Relaxed structures from a DFT study of SiHCl2 adsorbed on Si-terminated ZrSi2(021) (axes c < a < b)

They can include metastable forms and reference structures, such as a clean host or a free molecule. Learned potentials proposed many of the starting structures, and made any amorphous part.

A slab (Cl2HSi37Zr18), relaxed in rev-vdW-DF2 with the first 30 atoms held:
58
Lattice="9.9472 0 0 -3.7619 9.2084 0 0 0 25" pbc="T T F"
Si 2.498 0.55 6
Si 4.559 3.619 6
Si 6.621 6.689 6
Si 7.399 1.712 6.352
Si -0.487 4.781 6.352
Si 1.575 7.851 6.352
Zr 9.669 0.187 7.045
Zr 1.783 3.256 7.045
Zr 3.845 6.326 7.045
Zr 4.782 1.242 7.301
Zr 6.844 4.311 7.301
Zr -1.041 7.381 7.301
Si -0.833 2.787 7.994
Si 1.229 5.856 7.994
Si 3.291 8.926 7.994
Si 2.007 0.879 8.345
Si 4.068 3.949 8.345
Si 6.13 7.018 8.345
Si 5.917 2.707 9.291
Si -1.969 5.777 9.291
Si 0.093 8.846 9.291
Si 8.756 0.8 9.642
Si 0.871 3.869 9.642
Si 2.932 6.939 9.642
Zr 3.141 2.345 10.335
Zr 5.202 5.414 10.335
Zr -2.683 8.484 10.335
Zr 6.14 0.33 10.591
Zr 8.202 3.4 10.591
Zr 0.316 6.469 10.591
Si 0.507 1.879 11.274
Si 2.568 4.957 11.281
Si 4.638 8.028 11.274
Si 5.427 3.036 11.642
Si -2.476 6.128 11.66
Si -0.424 9.183 11.66
Si 7.242 1.817 12.591
Si -0.643 4.893 12.583
Si 1.412 7.954 12.584
Si 2.247 2.917 13.025
Si 4.335 6.025 13.025
Si -3.56 9.073 12.982
Zr 4.576 1.361 13.623
Zr 6.657 4.457 13.623
Zr -1.26 7.528 13.648
Zr -0.389 2.485 13.865
Zr 1.648 5.574 13.87
Zr 3.738 8.629 13.865
Si 4.006 3.992 14.397
Si 1.807 0.963 14.53
Si 5.977 7.172 14.53
Si 7.026 1.963 14.928
Si -0.877 5.018 14.919
Si 1.209 8.123 14.919
H 1.741 5.514 16.017
Si 3.001 4.67 16.366
Cl 2.236 3.178 17.565
Cl 4.089 5.948 17.563

A slab (Cl2HSi37Zr18), relaxed in rev-vdW-DF2 with the first 30 atoms held:
58
Lattice="9.9472 0 0 -3.7619 9.2084 0 0 0 25" pbc="T T F"
Si 2.498 0.55 6
Si 4.559 3.619 6
Si 6.621 6.689 6
Si 7.399 1.712 6.352
Si -0.487 4.781 6.352
Si 1.575 7.851 6.352
Zr 9.669 0.187 7.045
Zr 1.783 3.256 7.045
Zr 3.845 6.326 7.045
Zr 4.782 1.242 7.301
Zr 6.844 4.311 7.301
Zr -1.041 7.381 7.301
Si -0.833 2.787 7.994
Si 1.229 5.856 7.994
Si 3.291 8.926 7.994
Si 2.007 0.879 8.345
Si 4.068 3.949 8.345
Si 6.13 7.018 8.345
Si 5.917 2.707 9.291
Si -1.969 5.777 9.291
Si 0.093 8.846 9.291
Si 8.756 0.8 9.642
Si 0.871 3.869 9.642
Si 2.932 6.939 9.642
Zr 3.141 2.345 10.335
Zr 5.202 5.414 10.335
Zr -2.683 8.484 10.335
Zr 6.14 0.33 10.591
Zr 8.202 3.4 10.591
Zr 0.316 6.469 10.591
Si 0.515 1.894 11.272
Si 2.567 4.949 11.276
Si 4.629 8.028 11.31
Si -2.459 6.103 11.632
Si 5.405 3.039 11.657
Si -0.405 9.198 11.652
Si 7.242 1.801 12.582
Si -0.645 4.886 12.589
Si 1.431 7.962 12.581
Si 2.273 2.925 13.007
Si 4.297 5.974 13.033
Si -3.545 9.108 13.011
Zr 4.572 1.384 13.649
Zr 6.64 4.428 13.605
Zr -1.227 7.525 13.585
Zr -0.384 2.49 13.869
Zr 1.669 5.55 13.867
Zr 3.719 8.632 13.932
Si 6.077 7.079 14.335
Si 1.841 1.012 14.548
Si 3.872 4.043 14.559
Si 7.034 1.99 14.912
Si -0.874 5.042 14.926
Si 1.16 8.082 14.907
Si 5.885 7.451 16.608
Cl 3.963 8.328 16.861
H -3.127 8.41 17.256
Cl 5.915 5.716 17.737

A slab (Cl2HSi37Zr18), relaxed in rev-vdW-DF2 with the first 30 atoms held:
58
Lattice="9.9472 0 0 -3.7619 9.2084 0 0 0 25" pbc="T T F"
Si 2.498 0.55 6
Si 4.559 3.619 6
Si 6.621 6.689 6
Si 7.399 1.712 6.352
Si -0.487 4.781 6.352
Si 1.575 7.851 6.352
Zr 9.669 0.187 7.045
Zr 1.783 3.256 7.045
Zr 3.845 6.326 7.045
Zr 4.782 1.242 7.301
Zr 6.844 4.311 7.301
Zr -1.041 7.381 7.301
Si -0.833 2.787 7.994
Si 1.229 5.856 7.994
Si 3.291 8.926 7.994
Si 2.007 0.879 8.345
Si 4.068 3.949 8.345
Si 6.13 7.018 8.345
Si 5.917 2.707 9.291
Si -1.969 5.777 9.291
Si 0.093 8.846 9.291
Si 8.756 0.8 9.642
Si 0.871 3.869 9.642
Si 2.932 6.939 9.642
Zr 3.141 2.345 10.335
Zr 5.202 5.414 10.335
Zr -2.683 8.484 10.335
Zr 6.14 0.33 10.591
Zr 8.202 3.4 10.591
Zr 0.316 6.469 10.591
Si 0.511 1.895 11.263
Si 2.568 4.948 11.263
Si 4.633 8.022 11.272
Si 5.397 3.065 11.676
Si -2.476 6.102 11.658
Si -0.422 9.2 11.659
Si 7.222 1.832 12.584
Si -0.657 4.893 12.594
Si 1.405 7.968 12.577
Si 2.241 2.931 12.964
Si 4.303 5.965 13.02
Si -3.54 9.131 12.999
Zr 4.55 1.395 13.649
Zr -1.234 7.528 13.627
Zr 6.637 4.435 13.703
Zr 3.717 8.637 13.79
Zr -0.394 2.491 13.872
Zr 1.677 5.56 13.855
Si 6.008 7.136 14.33
Si 1.845 1.038 14.534
Si 3.819 4.004 14.524
Si 7.036 1.916 14.925
Si -0.834 5.048 14.932
Si 1.224 8.101 14.917
Si 5.749 6.94 16.631
Cl 6.167 4.879 16.919
H 4.45 7.158 17.326
Cl -2.77 8.015 17.672

A slab (Cl2HSi37Zr18), relaxed in rev-vdW-DF2 with the first 30 atoms held:
58
Lattice="9.9472 0 0 -3.7619 9.2084 0 0 0 25" pbc="T T F"
Si 2.498 0.55 6
Si 4.559 3.619 6
Si 6.621 6.689 6
Si 7.399 1.712 6.352
Si -0.487 4.781 6.352
Si 1.575 7.851 6.352
Zr 9.669 0.187 7.045
Zr 1.783 3.256 7.045
Zr 3.845 6.326 7.045
Zr 4.782 1.242 7.301
Zr 6.844 4.311 7.301
Zr -1.041 7.381 7.301
Si -0.833 2.787 7.994
Si 1.229 5.856 7.994
Si 3.291 8.926 7.994
Si 2.007 0.879 8.345
Si 4.068 3.949 8.345
Si 6.13 7.018 8.345
Si 5.917 2.707 9.291
Si -1.969 5.777 9.291
Si 0.093 8.846 9.291
Si 8.756 0.8 9.642
Si 0.871 3.869 9.642
Si 2.932 6.939 9.642
Zr 3.141 2.345 10.335
Zr 5.202 5.414 10.335
Zr -2.683 8.484 10.335
Zr 6.14 0.33 10.591
Zr 8.202 3.4 10.591
Zr 0.316 6.469 10.591
Si 0.515 1.894 11.272
Si 2.567 4.949 11.275
Si 4.629 8.028 11.309
Si -2.459 6.103 11.632
Si 5.405 3.038 11.656
Si -0.405 9.198 11.652
Si 7.241 1.801 12.582
Si -0.646 4.886 12.59
Si 1.431 7.962 12.58
Si 2.272 2.924 13.007
Si 4.297 5.974 13.033
Si -3.545 9.108 13.011
Zr 4.571 1.384 13.649
Zr 6.639 4.428 13.603
Zr -1.228 7.525 13.585
Zr -0.385 2.49 13.868
Zr 1.669 5.55 13.867
Zr 3.719 8.632 13.931
Si 6.077 7.077 14.334
Si 1.84 1.011 14.55
Si 3.872 4.042 14.558
Si 7.034 1.991 14.912
Si -0.874 5.042 14.926
Si 1.16 8.082 14.906
Si 5.868 7.43 16.608
Cl 3.96 8.338 16.857
H -3.131 8.364 17.274
Cl 5.855 5.683 17.719

A slab (Cl2HSi37Zr18), relaxed in rev-vdW-DF2 with the first 30 atoms held:
58
Lattice="9.9472 0 0 -3.7619 9.2084 0 0 0 25" pbc="T T F"
Si 2.498 0.55 6
Si 4.559 3.619 6
Si 6.621 6.689 6
Si 7.399 1.712 6.352
Si -0.487 4.781 6.352
Si 1.575 7.851 6.352
Zr 9.669 0.187 7.045
Zr 1.783 3.256 7.045
Zr 3.845 6.326 7.045
Zr 4.782 1.242 7.301
Zr 6.844 4.311 7.301
Zr -1.041 7.381 7.301
Si -0.833 2.787 7.994
Si 1.229 5.856 7.994
Si 3.291 8.926 7.994
Si 2.007 0.879 8.345
Si 4.068 3.949 8.345
Si 6.13 7.018 8.345
Si 5.917 2.707 9.291
Si -1.969 5.777 9.291
Si 0.093 8.846 9.291
Si 8.756 0.8 9.642
Si 0.871 3.869 9.642
Si 2.932 6.939 9.642
Zr 3.141 2.345 10.335
Zr 5.202 5.414 10.335
Zr -2.683 8.484 10.335
Zr 6.14 0.33 10.591
Zr 8.202 3.4 10.591
Zr 0.316 6.469 10.591
Si 0.522 1.876 11.298
Si 2.574 4.954 11.268
Si 4.628 8.024 11.261
Si -2.494 6.124 11.647
Si 3.334 0.005 11.684
Si 5.386 3.054 11.668
Si 7.225 1.838 12.573
Si -0.675 4.903 12.585
Si 1.367 7.988 12.654
Si 4.287 6.056 12.914
Si 2.295 2.938 13.041
Si -3.575 9.054 13.005
Zr 6.6 4.484 13.633
Zr 4.593 1.429 13.709
Zr -1.291 7.495 13.657
Zr -0.415 2.515 13.844
Zr 1.656 5.551 13.848
Zr 3.726 8.648 13.865
Si 1.706 1.031 14.513
Si 3.933 4.2 14.491
Si 5.871 7.092 14.518
Si 7.068 1.991 14.91
Si -0.872 5.022 14.93
Si 1.267 8.033 15.042
H -1.61 7.653 15.611
Si -0.741 9.005 15.999
Cl 4.184 1.801 16.409
Cl -1.141 8.6 17.994
